Relaxed point defects in CsAgO (I4/mmm)

Each is one defect in a periodic cell, named by the atoms that it adds and removes. Nearby atoms may have rearranged, and its site needn't be the most stable one. Unless it was free, the lattice is the bulk crystal's, which may come from another functional.

One O vacancy (Ag16Cs16O15, charge +1, atomic moments summing to 0.6 μB), relaxed in r2SCAN:
47
Lattice="10.2548 0 -6.1973 0 -10.2548 -6.1973 0 10.2548 -6.1973" pbc="T T T"
Ag 8.821 -1.456 -15.482
O 7.378 -0.001 -15.489
Ag 8.819 1.455 -15.502
Cs 10.145 -7.193 -12.392
Ag 6.586 -6.57 -12.395
O 8.053 -5.129 -12.397
Ag 6.586 -3.687 -12.393
Cs 10.148 -3.068 -12.391
O 5.131 -2.245 -12.393
Cs 3.134 -0.023 -12.394
Cs 7.109 -0.014 -12.39
O 5.11 2.231 -12.396
Cs 10.236 3.096 -12.391
Ag 6.57 3.677 -12.392
O 8.014 5.128 -12.396
Cs 10.236 7.159 -12.394
Cs 1.951 -5.129 -9.44
Cs 5.136 -8.285 -9.331
Cs 8.234 -5.127 -9.304
O 0.016 -2.914 -9.256
Cs 5.139 -1.97 -9.33
Ag 1.463 -1.458 -9.275
Ag 8.82 -1.457 -9.306
O 2.899 0.001 -9.298
O 7.379 -0.002 -9.292
Ag 1.462 1.46 -9.317
Ag 8.821 1.454 -9.286
Cs 5.138 1.969 -9.265
O 0.013 2.914 -9.331
Cs 8.234 5.126 -9.291
Cs 5.137 8.285 -9.264
Cs 1.95 5.127 -9.156
Ag 3.733 -6.449 -6.203
Ag 3.732 -3.806 -6.202
Ag 6.57 -3.676 -6.195
O 5.108 -2.231 -6.197
Cs 3.132 0.023 -6.194
Cs 7.107 0.012 -6.194
O 5.13 2.243 -6.196
Ag 3.674 3.675 -6.195
O 2.218 5.127 -6.198
Ag 3.674 6.579 -6.197
O 0.015 -2.915 -3.134
Ag 1.464 -1.461 -3.12
O 2.899 -0.001 -3.099
Ag 1.463 1.458 -3.077
O 0.014 2.913 -3.059

One Ag vacancy (Ag15Cs16O16, charge -1), relaxed in r2SCAN:
47
Lattice="10.2548 0 -6.1973 0 -10.2548 -6.1973 0 10.2548 -6.1973" pbc="T T T"
Ag 8.802 -1.451 -15.571
O 7.355 0 -15.55
Ag 8.805 1.454 -15.526
O 8.011 -5.148 -12.397
Ag 6.544 -3.714 -12.396
Cs 10.125 -2.958 -12.398
O 5.108 -2.248 -12.395
Cs 7.293 -0.127 -12.395
Cs 3.259 0.133 -12.396
O 5.426 1.932 -12.393
Ag 6.628 3.53 -12.396
O 7.985 5.096 -12.398
Cs 10.244 7.073 -12.397
O 0 -2.895 -9.357
Cs 5.14 2.016 -9.411
Cs 2.019 5.138 -9.414
Cs 8.281 -5.135 -9.288
Cs 5.119 -1.977 -9.29
Ag 1.456 -1.447 -9.331
O 2.904 0.007 -9.292
Ag 1.455 1.454 -9.282
Ag 8.805 1.452 -9.261
O 0.005 2.901 -9.291
Cs 8.278 5.118 -9.307
Cs 5.12 8.279 -9.304
Cs 5.139 -8.235 -9.18
Cs 2.016 -5.116 -9.187
Ag 8.803 -1.453 -9.218
O 7.356 -0.003 -9.236
Cs 0.133 -7 -6.2
O 1.928 -4.83 -6.202
Ag 6.513 -3.746 -6.199
Ag 3.53 -3.633 -6.2
O 5.096 -2.277 -6.197
Cs 3.158 0.006 -6.198
Cs 7.073 -0.011 -6.198
O 5.114 2.212 -6.196
Cs 0.004 3.158 -6.2
Ag 6.577 3.643 -6.197
Ag 3.663 3.663 -6.203
O 2.21 5.113 -6.205
Ag 3.643 6.574 -6.202
Ag 1.457 -1.447 -3.07
O 2.906 0.007 -3.11
Ag 1.454 1.453 -3.119
O 0.004 2.9 -3.11
O 0.002 -2.895 -3.044

One interstitial O atom (Ag16Cs16O17, charge -2), loosely relaxed in r2SCAN:
49
Lattice="10.2548 0 -6.1973 0 -10.2548 -6.1973 0 10.2548 -6.1973" pbc="T T T"
Ag 8.801 -1.455 -15.607
O 7.353 0 -15.601
Ag 8.803 1.452 -15.609
Ag 6.571 -6.561 -12.386
O 8.021 -5.113 -12.379
Ag 3.684 -3.688 -12.382
Ag 6.591 -3.658 -12.388
O 5.129 -2.237 -12.393
Cs 3.242 0 -12.443
Cs 7.441 -0.002 -12.361
O 5.139 2.234 -12.401
Ag 3.691 3.682 -12.388
Ag 6.597 3.66 -12.396
O 8.024 5.118 -12.383
Ag 6.571 6.563 -12.382
O 0 -2.903 -9.391
Ag 1.457 -1.458 -9.406
O 2.905 -0.005 -9.401
Ag 1.458 1.449 -9.412
O 0.004 2.897 -9.401
Cs 5.121 -8.3 -9.301
Cs 1.952 -5.137 -9.294
Cs 8.302 -5.123 -9.292
Cs 5.134 -1.953 -9.297
Ag 8.813 -1.442 -9.269
Ag 8.813 1.439 -9.27
Cs 5.136 1.95 -9.3
Cs 1.952 5.133 -9.294
Cs 8.302 5.122 -9.292
Cs 5.121 8.3 -9.296
O 7.319 -0.002 -9.246
O 10.253 2.934 -9.239
Cs -0.001 -7.011 -6.243
O 2.238 -5.129 -6.185
Ag 3.663 -3.67 -6.192
Cs 0.001 -2.82 -6.156
O 5.122 -2.244 -6.194
Cs 2.817 -0.001 -6.161
Cs 7.003 -0.001 -6.249
O 5.125 2.243 -6.206
Cs 0.001 2.819 -6.161
Ag 3.663 3.664 -6.2
O 2.233 5.119 -6.186
Cs 0 7.012 -6.238
O 0.006 0.001 -5.425
Ag 1.44 -1.44 -3.074
Ag 1.439 1.438 -3.073
O -0.001 -2.935 -3.038
O 2.936 -0.001 -3.048

One interstitial O atom (Ag16Cs16O17, charge -1, atomic moments summing to 0.8 μB), relaxed in r2SCAN:
49
Lattice="10.2548 0 -6.1973 0 -10.2548 -6.1973 0 10.2548 -6.1973" pbc="T T T"
Ag 8.802 -1.453 -15.57
O 7.352 -0.001 -15.557
Ag 8.802 1.451 -15.57
Ag 6.576 -6.572 -12.388
O 8.027 -5.122 -12.388
Ag 3.68 -3.682 -12.387
Ag 6.584 -3.671 -12.389
O 5.131 -2.232 -12.393
Cs 3.183 -0.001 -12.43
Cs 7.288 -0.001 -12.374
O 5.135 2.228 -12.397
Ag 3.682 3.676 -12.388
Ag 6.587 3.669 -12.391
O 8.027 5.121 -12.39
Ag 6.576 6.57 -12.386
O 0.001 -2.901 -9.356
Ag 1.453 -1.453 -9.37
O 2.902 0 -9.362
Ag 1.453 1.451 -9.371
O 0 2.899 -9.358
Cs 5.123 -8.281 -9.302
Cs 1.974 -5.134 -9.297
Cs 8.281 -5.123 -9.299
Cs 5.133 -1.975 -9.3
Ag 8.809 -1.448 -9.306
O 7.335 -0.002 -9.275
Ag 8.808 1.445 -9.308
Cs 5.134 1.973 -9.302
Cs 1.974 5.131 -9.297
Cs 8.281 5.121 -9.299
Cs 5.122 8.28 -9.299
Cs 0 -7.074 -6.229
O 2.23 -5.13 -6.188
Ag 3.671 -3.678 -6.194
Cs 0.002 -2.975 -6.174
O 5.123 -2.237 -6.196
Cs 2.976 -0.001 -6.18
Cs 7.07 -0.002 -6.231
O 5.125 2.234 -6.202
Cs 0.002 2.973 -6.177
Ag 3.672 3.673 -6.196
O 2.23 5.123 -6.189
Cs 0 7.072 -6.229
O 0.004 0.001 -5.389
O 0.001 -2.92 -3.074
Ag 1.446 -1.446 -3.111
O 2.92 0 -3.083
Ag 1.445 1.445 -3.112
O -0.001 2.918 -3.075

One interstitial Cs atom (Ag16Cs17O16, charge +1), relaxed in r2SCAN:
49
Lattice="10.2548 0 -6.1973 0 -10.2548 -6.1973 0 10.2548 -6.1973" pbc="T T T"
O 10.253 -2.897 -15.427
Ag 8.793 -1.463 -15.426
O 7.358 -0.002 -15.431
Ag 8.794 1.458 -15.429
O 8.019 -5.153 -12.4
Ag 6.567 -3.691 -12.404
O 5.105 -2.24 -12.408
Cs 3.019 -0.002 -12.389
Cs 6.742 -0.003 -12.397
O 5.109 2.239 -12.412
Ag 6.57 3.691 -12.405
O 8.022 5.154 -12.4
Cs 5.129 -8.23 -9.303
Cs 2.023 -5.129 -9.302
Cs 8.232 -5.129 -9.299
Cs 5.128 -2.024 -9.303
Ag 8.795 -1.462 -9.34
O 7.362 -0.001 -9.344
Ag 8.794 1.462 -9.341
Cs 5.128 2.02 -9.305
Cs 2.025 5.126 -9.3
Cs 8.232 5.126 -9.299
Cs 5.128 8.228 -9.301
Ag 1.46 -1.464 -9.224
O 2.895 -0.004 -9.228
Ag 1.462 1.458 -9.227
O 0 2.891 -9.236
Cs 0 -7.244 -6.194
Ag 3.665 -6.593 -6.209
O 2.236 -5.157 -6.204
Ag 3.688 -3.694 -6.207
Ag 6.592 -3.665 -6.205
Cs 0.002 -3.506 -6.195
O 5.15 -2.242 -6.21
Cs 0 -0.003 -6.175
Cs 3.509 -0.003 -6.198
Cs 7.241 0 -6.196
O 5.149 2.24 -6.214
Cs 0.002 3.51 -6.198
Ag 3.687 3.691 -6.21
Ag 6.591 3.664 -6.207
O 2.235 5.154 -6.203
Ag 3.663 6.592 -6.207
Cs 0.001 7.239 -6.192
O 0.002 -2.894 -3.142
Ag 1.464 -1.461 -3.14
O 2.898 0 -3.142
Ag 1.463 1.461 -3.142
O 0.001 2.894 -3.146

One interstitial Ag atom (Ag17Cs16O16, charge +1), loosely relaxed in r2SCAN:
49
Lattice="10.2548 0 -6.1973 0 -10.2548 -6.1973 0 10.2548 -6.1973" pbc="T T T"
Ag 8.794 -1.526 -15.608
O 7.309 -0.126 -15.462
Ag 8.765 1.313 -15.433
O 10.133 2.846 -15.386
Cs 10.184 7.044 -12.48
Ag 6.45 -3.555 -12.375
O 4.964 -2.166 -12.411
Cs 3.017 0.036 -12.436
Cs 7.039 0.012 -12.368
Cs 10.239 -7.001 -12.323
O 8.003 -4.942 -12.317
O 5.022 2.21 -12.31
Ag 6.564 -6.45 -12.223
Ag 6.625 6.561 -12.249
Ag 6.491 3.617 -12.097
O 7.99 5.028 -12.125
Ag 8.831 -3.734 -10.83
Ag 1.487 -1.389 -9.556
O 0.075 -2.887 -9.531
Cs 2.038 -5.167 -9.369
O 10.04 -2.906 -9.344
Cs 5.094 -1.942 -9.292
Ag 8.655 -1.353 -9.284
O 2.896 0.077 -9.337
Ag 1.402 1.476 -9.251
Cs 1.845 5.109 -9.324
Cs 5.052 8.201 -9.298
Cs 5.013 -8.447 -9.223
O 7.266 0.133 -9.242
Ag 8.754 1.54 -9.209
Cs 5.061 2.081 -9.214
Cs 8.309 5.17 -9.172
Cs 7.8 -5.717 -8.804
Cs 0.551 -2.7 -6.65
O 2.246 -5.035 -6.261
O 2.168 5.095 -6.282
Ag 3.622 -6.554 -6.199
Ag 3.782 -3.67 -6.221
O 5.221 -2.213 -6.198
Cs 7.152 0.049 -6.156
Cs 3.294 0.093 -6.231
Ag 3.674 3.714 -6.169
Ag 3.556 6.602 -6.247
Cs 0.013 3.062 -6.084
O 5.175 2.321 -6.023
Ag 1.295 -1.468 -3.232
O 2.782 -0.082 -3.229
Ag 1.387 1.419 -3.086
O 0.008 2.926 -2.972

O in place of one Cs atom (Ag16Cs15O17, charge -1), loosely relaxed in r2SCAN:
48
Lattice="10.2548 0 -6.1973 0 -10.2548 -6.1973 0 10.2548 -6.1973" pbc="T T T"
Ag 8.735 -1.54 -15.552
O 7.296 -0.086 -15.57
O 10.202 -2.975 -15.477
Ag 8.698 1.406 -15.504
O 10.129 2.882 -15.457
O 5.16 2.627 -12.775
Ag 6.69 -3.919 -12.356
Cs 10.189 -3.173 -12.376
O 5.287 -2.465 -12.391
Cs 7.235 -0.231 -12.439
O 4.941 1.211 -12.403
Ag 6.761 3.834 -12.359
O 8.147 -5.368 -12.325
O 8.172 5.284 -12.261
Ag 6.643 6.671 -12.33
Cs 4.951 1.906 -9.577
Cs 4.971 -1.886 -9.462
Cs 4.964 -8.495 -9.267
Cs 1.921 -5.16 -9.299
Cs 8.176 -5.178 -9.267
O 10.114 -2.977 -9.253
Ag 8.681 -1.505 -9.262
O 7.266 -0.021 -9.323
Ag 8.7 1.438 -9.314
O 10.17 2.877 -9.279
Ag 1.36 -1.483 -9.213
Ag 1.324 1.425 -9.213
Cs 1.877 5.104 -9.243
Cs 8.23 5.09 -9.216
O 2.76 -0.011 -9.133
Cs 4.96 8.312 -9.125
O 5.105 2.151 -6.275
Cs 0.087 -7.321 -6.178
Ag 3.588 -6.372 -6.237
Ag 3.646 -3.581 -6.152
O 5.144 -2.205 -6.207
Cs 3.157 -0.012 -6.236
Cs 7.076 -0.023 -6.242
Cs 0.011 3.134 -6.175
Ag 6.629 3.501 -6.2
Ag 3.675 3.607 -6.221
O 2.226 5.073 -6.159
Ag 3.746 6.458 -6.173
Cs 0.142 7.264 -6.177
O 2.127 -4.988 -6.095
O 2.725 -0.083 -3.351
Ag 1.305 -1.52 -3.189
Ag 1.329 1.388 -3.184

O in place of one Cs atom (Ag16Cs15O17, charge -3), loosely relaxed in r2SCAN:
48
Lattice="10.2548 0 -6.1973 0 -10.2548 -6.1973 0 10.2548 -6.1973" pbc="T T T"
O 10.217 2.963 -15.463
O 10.225 -2.826 -15.419
Ag 8.767 -1.383 -15.436
O 7.332 0.082 -15.442
Ag 8.762 1.532 -15.45
Ag 6.76 -6.715 -12.386
O 8.245 -5.301 -12.392
Ag 3.79 -3.758 -12.39
Cs 6.953 0.022 -12.367
O 5.276 2.366 -12.353
Ag 3.784 3.751 -12.395
Ag 6.719 3.797 -12.362
O 8.172 5.242 -12.374
Ag 6.782 -3.841 -12.323
O 5.427 -2.371 -12.236
O 10.019 -2.809 -9.436
Cs 5.024 -1.9 -9.408
Ag 8.67 -1.316 -9.359
Cs 8.296 -5.073 -9.272
Cs 1.953 -5.05 -9.304
O 7.222 0.155 -9.269
Ag 8.673 1.603 -9.264
Cs 5.01 2.036 -9.319
Cs 8.255 5.27 -9.292
Cs 5.056 -8.259 -9.202
Ag 1.414 -1.374 -9.188
Ag 1.412 1.512 -9.197
O 10.136 3.038 -9.246
Cs 2.077 5.165 -9.25
O 2.853 0.073 -9.109
Cs 4.895 8.411 -9.005
O 2.591 7.438 -7.956
O 5.211 -2.191 -6.283
Cs 0.336 7.339 -6.339
Cs 0.206 -7.209 -6.171
O 2.306 -5.081 -6.237
Ag 3.764 -3.635 -6.245
Ag 6.704 -3.584 -6.22
Cs 3.224 -0.019 -6.152
Cs 7.185 -0.048 -6.153
O 5.265 2.146 -6.178
Cs 0.039 3.195 -6.162
Cs 0.07 -3.125 -6.127
Ag 3.797 3.592 -6.081
O 2.287 4.929 -5.961
O 2.827 0.236 -3.338
Ag 1.333 1.568 -3.167
Ag 1.402 -1.37 -3.117

O in place of one Cs atom (Ag16Cs15O17, charge -2, atomic moments summing to 0.9 μB), loosely relaxed in r2SCAN:
48
Lattice="10.2548 0 -6.1973 0 -10.2548 -6.1973 0 10.2548 -6.1973" pbc="T T T"
O 10.221 2.958 -15.458
O 10.228 -2.839 -15.417
Ag 8.77 -1.392 -15.426
O 7.331 0.07 -15.442
Ag 8.764 1.523 -15.44
Ag 6.738 -6.692 -12.383
O 8.218 -5.272 -12.383
Ag 6.751 -3.827 -12.359
Cs 6.923 0.02 -12.376
O 5.275 2.385 -12.361
Ag 3.78 3.765 -12.397
Ag 6.719 3.811 -12.374
O 8.171 5.26 -12.377
O 5.36 -2.376 -12.326
O 10.122 -2.814 -9.354
Cs 5.035 -1.895 -9.41
Cs 1.958 -5.067 -9.295
Cs 8.301 -5.069 -9.268
Ag 8.723 -1.344 -9.325
O 7.27 0.111 -9.281
Ag 8.713 1.567 -9.268
Cs 5.027 2.018 -9.334
O 10.181 2.997 -9.261
Cs 2.033 5.157 -9.262
Cs 8.262 5.233 -9.286
Cs 5.049 -8.276 -9.183
Ag 1.417 -1.383 -9.179
Ag 1.415 1.504 -9.189
O 2.856 0.062 -9.099
Cs 4.99 8.368 -9.118
O 2.573 7.545 -7.868
O 5.198 -2.181 -6.278
Cs 0.186 -7.211 -6.169
O 2.292 -5.074 -6.229
Ag 3.749 -3.625 -6.245
Ag 6.694 -3.573 -6.226
Cs 3.224 0.005 -6.161
Cs 7.177 -0.019 -6.162
O 5.236 2.179 -6.169
Cs 0.043 3.21 -6.175
Ag 3.756 6.543 -6.24
Cs 0.225 7.326 -6.234
Cs 0.052 -3.124 -6.14
Ag 3.786 3.632 -6.114
O 2.303 5.022 -6.054
O 2.83 0.142 -3.294
Ag 1.363 1.523 -3.157
Ag 1.436 -1.403 -3.053

O in place of one Ag atom (Ag15Cs16O17, charge +1), loosely relaxed in r2SCAN:
48
Lattice="10.2548 0 -6.1973 0 -10.2548 -6.1973 0 10.2548 -6.1973" pbc="T T T"
Ag 8.8 -1.435 -15.476
O 7.35 0.025 -15.456
Ag 8.804 1.472 -15.491
O 4.589 2.77 -12.468
Ag 6.611 -6.554 -12.39
O 8.061 -5.098 -12.399
Ag 6.594 -3.653 -12.399
Ag 3.695 -3.65 -12.417
Cs 10.238 -3.115 -12.404
O 5.143 -2.192 -12.404
Cs 7.094 0.017 -12.401
Cs 3.077 0.058 -12.395
Cs 10.221 3.136 -12.409
Ag 6.296 3.948 -12.4
O 7.996 5.097 -12.389
Ag 6.692 6.684 -12.382
O 3.428 3.427 -11.807
Cs 1.996 -5.149 -9.367
Cs 5.091 -8.231 -9.325
Cs 8.27 -5.124 -9.302
O -0.001 -2.89 -9.27
Cs 5.127 -1.986 -9.31
Ag 1.458 -1.45 -9.287
Ag 8.803 -1.448 -9.322
O 2.908 0.002 -9.303
O 7.349 0.009 -9.337
Ag 1.45 1.447 -9.288
Ag 8.797 1.46 -9.308
Cs 5.095 2.014 -9.267
O 0.012 2.912 -9.327
Cs 2.021 5.101 -9.298
Cs 8.27 5.129 -9.293
Cs 5.125 8.276 -9.306
O 2.86 -5.746 -6.439
Ag 3.964 -3.993 -6.275
Cs 0.072 -7.149 -6.212
O 5.094 -2.283 -6.2
Cs 3.149 -0.044 -6.201
Cs 7.129 0.033 -6.201
O 5.153 2.25 -6.19
Ag 3.694 3.69 -6.206
O 2.248 5.143 -6.242
Cs 0.033 7.127 -6.207
O 0.006 -2.901 -3.145
Ag 1.458 -1.455 -3.111
O 2.903 0.001 -3.09
Ag 1.444 1.444 -3.11
O 0.001 2.902 -3.097

O in place of one Ag atom (Ag15Cs16O17, charge -1), loosely relaxed in r2SCAN:
48
Lattice="10.2548 0 -6.1973 0 -10.2548 -6.1973 0 10.2548 -6.1973" pbc="T T T"
Ag 8.831 -1.49 -15.566
O 7.369 -0.052 -15.563
Ag 8.803 1.412 -15.503
O 10.247 2.866 -15.453
Cs 10.208 -7.167 -12.395
O 8.006 -5.116 -12.396
Ag 6.529 -3.694 -12.395
Cs 10.093 -2.976 -12.394
O 5.095 -2.227 -12.395
Cs 7.348 -0.168 -12.394
Cs 3.238 0.334 -12.394
O 5.57 1.877 -12.394
Ag 6.695 3.525 -12.398
O 7.995 5.137 -12.397
Cs 2.08 5.01 -9.478
Cs 5.155 2.021 -9.437
Cs 8.306 -5.147 -9.278
O 0.036 -2.933 -9.316
Cs 5.122 -1.968 -9.33
Ag 1.487 -1.483 -9.306
O 2.917 -0.007 -9.286
Ag 1.449 1.421 -9.26
Ag 8.803 1.411 -9.283
O 10.246 2.866 -9.336
Cs 8.306 5.108 -9.314
Cs 5.122 8.288 -9.262
Cs 5.155 -8.234 -9.153
Ag 8.833 -1.492 -9.221
O 7.37 -0.054 -9.221
Cs 2.079 -5.245 -9.112
O 2.575 -6.152 -6.196
O 1.898 -4.806 -6.195
Ag 6.509 -3.731 -6.198
Ag 3.522 -3.542 -6.195
O 5.091 -2.256 -6.195
Cs 7.071 -0.03 -6.196
Cs 3.164 0.054 -6.199
O 5.136 2.216 -6.196
Cs 0.017 3.16 -6.198
Ag 3.685 3.667 -6.196
Ag 6.579 3.664 -6.197
O 2.224 5.104 -6.195
Ag 3.64 6.585 -6.197
Cs 0.04 7.07 -6.197
O 0.037 -2.934 -3.077
Ag 1.489 -1.483 -3.09
O 2.917 -0.007 -3.114
Ag 1.448 1.421 -3.137

Cs in place of one O atom (Ag16Cs17O15, charge +1), relaxed in r2SCAN:
48
Lattice="10.2548 0 -6.1973 0 -10.2548 -6.1973 0 10.2548 -6.1973" pbc="T T T"
Ag 8.846 -1.592 -15.415
O 7.398 -0.14 -15.436
Ag 8.812 1.327 -15.338
Ag 6.641 3.647 -12.477
O 8.068 5.131 -12.467
Ag 6.616 -6.581 -12.396
Ag 6.602 -3.644 -12.397
O 5.15 -2.208 -12.447
Cs 3.297 -0.019 -12.358
O 5.201 2.181 -12.442
O 8.015 -5.101 -12.345
Cs 7.057 0.046 -12.35
Cs 10.221 -8.528 -12.18
Cs 10.191 -1.911 -12.177
Cs 2.379 -5.106 -9.743
Cs 7.981 5.144 -9.452
Cs 5.202 -8.261 -9.297
Cs 8.315 -5.131 -9.332
Cs 5.203 -1.985 -9.297
Cs 5.113 2.02 -9.341
Cs 1.862 5.127 -9.337
Cs 5.111 8.245 -9.348
Ag 1.503 -1.576 -9.2
O 2.924 -0.101 -9.24
O 7.393 0.143 -9.234
Ag 8.839 1.595 -9.226
O 0.012 2.774 -9.246
O 0.06 -3.041 -9.071
Ag 8.813 -1.32 -9.133
Ag 1.488 1.347 -9.147
Cs 0.308 -5.215 -6.999
O 2.277 5.131 -6.453
Ag 3.723 3.671 -6.391
Ag 3.716 6.598 -6.399
Ag 3.815 -6.416 -6.261
Ag 3.803 -3.837 -6.264
Ag 6.634 -3.644 -6.284
O 5.19 -2.18 -6.252
Cs 3.263 0.021 -6.158
Cs 7.018 -0.039 -6.155
O 5.164 2.23 -6.243
Cs 0.018 3.16 -6.177
Cs 0.013 7.093 -6.175
O 0.007 -2.773 -3.02
O 2.925 0.099 -3.044
Ag 1.509 1.577 -3.017
Ag 1.482 -1.343 -2.949
O 0.06 3.034 -2.912

Cs in place of one O atom (Ag16Cs17O15, charge +3), relaxed in r2SCAN:
48
Lattice="10.2548 0 -6.1973 0 -10.2548 -6.1973 0 10.2548 -6.1973" pbc="T T T"
Ag 8.864 -1.597 -15.394
O 7.436 -0.133 -15.411
Ag 8.847 1.33 -15.312
O 5.229 -2.249 -12.473
O 5.072 2.24 -12.462
Ag 6.517 3.696 -12.49
O 7.976 5.128 -12.457
Ag 6.697 -6.59 -12.428
Ag 6.692 -3.657 -12.438
Cs 7.004 0.097 -12.358
O 8.092 -5.118 -12.298
Cs 3.255 -0.089 -12.339
Cs 10.146 -8.541 -12.167
Cs 10.126 -1.829 -12.164
Cs 2.37 -5.115 -9.803
Cs 5.23 -8.283 -9.352
Cs 5.232 -1.969 -9.356
Cs 8.039 5.136 -9.45
Cs 8.337 -5.13 -9.315
Cs 5.131 1.987 -9.317
Cs 1.91 5.128 -9.314
Cs 5.131 8.274 -9.323
O 2.924 -0.126 -9.203
O 7.429 0.139 -9.209
Ag 1.509 1.335 -9.151
Ag 8.857 1.602 -9.201
O 0.051 2.77 -9.242
O 0.07 -3.054 -9.059
Ag 1.522 -1.608 -9.143
Ag 8.844 -1.321 -9.11
Cs 0.35 -5.18 -6.933
O 2.333 5.129 -6.478
Ag 3.691 -6.461 -6.363
Ag 3.682 -3.798 -6.367
Ag 3.785 3.681 -6.419
Ag 3.783 6.579 -6.426
Ag 6.511 -3.7 -6.297
O 5.063 -2.246 -6.273
O 5.231 2.257 -6.262
Cs 6.98 -0.095 -6.162
Cs 0.005 3.163 -6.172
Cs 0.003 7.087 -6.175
Cs 3.23 0.087 -6.135
O 0.044 -2.767 -3.033
Ag 1.502 -1.331 -2.95
O 2.922 0.125 -3.002
Ag 1.522 1.609 -2.953
O 0.068 3.053 -2.882

Cs in place of one O atom (Ag16Cs17O15, charge +2, atomic moments summing to 0.6 μB), relaxed in r2SCAN:
48
Lattice="10.2548 0 -6.1973 0 -10.2548 -6.1973 0 10.2548 -6.1973" pbc="T T T"
Ag 8.863 -1.595 -15.406
O 7.421 -0.136 -15.419
Ag 8.843 1.325 -15.319
O 5.195 -2.218 -12.464
O 5.104 2.241 -12.451
Ag 6.569 3.684 -12.483
O 8.017 5.131 -12.461
Ag 6.658 -6.59 -12.41
Ag 6.651 -3.653 -12.412
Cs 7.007 0.082 -12.355
O 8.064 -5.115 -12.333
Cs 3.246 -0.074 -12.34
Cs 10.145 -8.509 -12.168
Cs 10.129 -1.857 -12.165
Cs 2.363 -5.117 -9.798
Cs 5.229 -1.978 -9.352
Cs 8.014 5.135 -9.433
Cs 5.229 -8.273 -9.349
Cs 8.347 -5.129 -9.343
Cs 5.127 1.987 -9.308
Cs 1.902 5.128 -9.313
Cs 5.126 8.271 -9.312
Ag 1.523 -1.602 -9.159
O 2.939 -0.125 -9.212
O 7.414 0.138 -9.217
Ag 1.51 1.331 -9.152
Ag 8.856 1.596 -9.216
O 0.048 2.77 -9.243
O 0.07 -3.056 -9.058
Ag 8.839 -1.321 -9.115
Cs 0.33 -5.178 -6.975
O 2.309 5.129 -6.473
Ag 3.764 3.673 -6.41
Ag 3.761 6.588 -6.416
Ag 3.737 -6.449 -6.327
Ag 3.723 -3.805 -6.331
Ag 6.56 -3.685 -6.29
O 5.093 -2.244 -6.26
O 5.201 2.228 -6.259
Cs 6.983 -0.081 -6.161
Cs 0.018 3.165 -6.178
Cs 0.015 7.089 -6.177
Cs 3.224 0.074 -6.141
O 0.042 -2.769 -3.029
Ag 1.505 -1.33 -2.951
O 2.939 0.123 -3.013
Ag 1.523 1.6 -2.974
O 0.068 3.051 -2.889

Ag in place of one O atom (Ag17Cs16O15, charge +1), relaxed in r2SCAN:
48
Lattice="10.2548 0 -6.1973 0 -10.2548 -6.1973 0 10.2548 -6.1973" pbc="T T T"
Ag 8.78 -1.465 -15.509
O 7.328 -0.02 -15.485
Ag 8.771 1.428 -15.456
O 10.223 2.876 -15.518
O 10.236 -2.913 -15.448
Cs 9.888 -7.519 -12.361
Ag 6.558 -6.565 -12.382
O 8.042 -5.129 -12.369
Ag 6.559 -3.694 -12.381
Cs 9.895 -2.743 -12.361
O 5.127 -2.229 -12.387
Cs 3.169 0.029 -12.385
Cs 7.092 0.008 -12.389
O 5.275 2.211 -12.373
Ag 6.721 3.666 -12.375
Ag 3.919 3.768 -12.426
O 8.152 5.129 -12.383
Ag 6.715 6.586 -12.377
Cs 1.857 -5.125 -9.717
Cs 5.116 -8.268 -9.307
Cs 8.224 -5.127 -9.285
O 10.225 -2.875 -9.321
Cs 5.116 -1.985 -9.309
Ag 1.439 -1.47 -9.261
Ag 8.774 -1.427 -9.26
O 2.881 -0.014 -9.286
O 7.331 0.02 -9.287
Ag 1.433 1.435 -9.306
Ag 8.782 1.466 -9.31
Cs 5.115 1.981 -9.281
Cs 8.232 5.127 -9.265
Cs 5.114 8.273 -9.282
O 10.238 2.915 -9.248
Cs 1.859 5.128 -9.19
Ag 1.719 -5.138 -6.507
O 2.241 5.128 -6.35
Ag 3.678 3.665 -6.279
Ag 3.679 6.589 -6.279
Ag 3.911 -3.775 -6.23
O 5.266 -2.217 -6.18
Cs 3.166 -0.029 -6.188
Cs 7.085 -0.013 -6.191
O 5.125 2.226 -6.19
Cs 0.011 3.046 -6.232
Cs 0.009 7.21 -6.233
Ag 1.434 -1.433 -3.109
O 2.882 0.016 -3.086
Ag 1.441 1.473 -3.059

Ag in place of one O atom (Ag17Cs16O15, charge -1), loosely relaxed in r2SCAN:
48
Lattice="10.2548 0 -6.1973 0 -10.2548 -6.1973 0 10.2548 -6.1973" pbc="T T T"
O 10.074 -2.853 -15.605
O 10.237 2.878 -15.599
Ag 8.667 -1.382 -15.544
Ag 8.732 1.502 -15.483
O 7.253 0.099 -15.428
O 8.321 5.123 -12.602
Cs 9.942 -7.291 -12.491
O 7.923 -5.128 -12.481
Cs 9.93 -2.95 -12.491
Ag 6.93 3.582 -12.543
Ag 6.939 6.67 -12.544
Ag 6.483 -3.667 -12.38
Cs 3.233 0.19 -12.351
O 5.464 2.112 -12.39
O 5.066 -2.183 -12.301
Cs 7.198 -0.051 -12.338
Ag 4.387 3.849 -11.674
Cs 1.543 -5.132 -9.734
Cs 8.29 -5.13 -9.402
O 10.234 -2.882 -9.404
O 10.076 2.849 -9.399
Cs 7.995 5.125 -9.419
Ag 1.338 -1.469 -9.323
Ag 8.732 -1.503 -9.287
O 2.832 -0.066 -9.257
Ag 1.411 1.412 -9.336
Ag 8.667 1.381 -9.342
Cs 5.022 -8.116 -9.177
Cs 5.021 -2.142 -9.168
O 7.253 -0.101 -9.233
Cs 1.838 5.127 -9.187
Cs 5.102 1.819 -9.136
Cs 5.098 8.436 -9.127
Ag 2.3 -5.102 -6.541
Cs 0.073 2.997 -6.306
O 2.232 5.125 -6.306
Cs 0.077 7.253 -6.31
O 5.478 -2.113 -6.182
Cs 3.238 -0.197 -6.153
Ag 3.641 3.643 -6.209
Ag 6.488 3.661 -6.188
Ag 3.638 6.608 -6.206
Cs 7.207 0.061 -6.145
O 5.068 2.179 -6.111
Ag 4.402 -3.849 -5.46
Ag 1.41 -1.418 -3.143
O 2.83 0.06 -3.06
Ag 1.338 1.463 -3.124
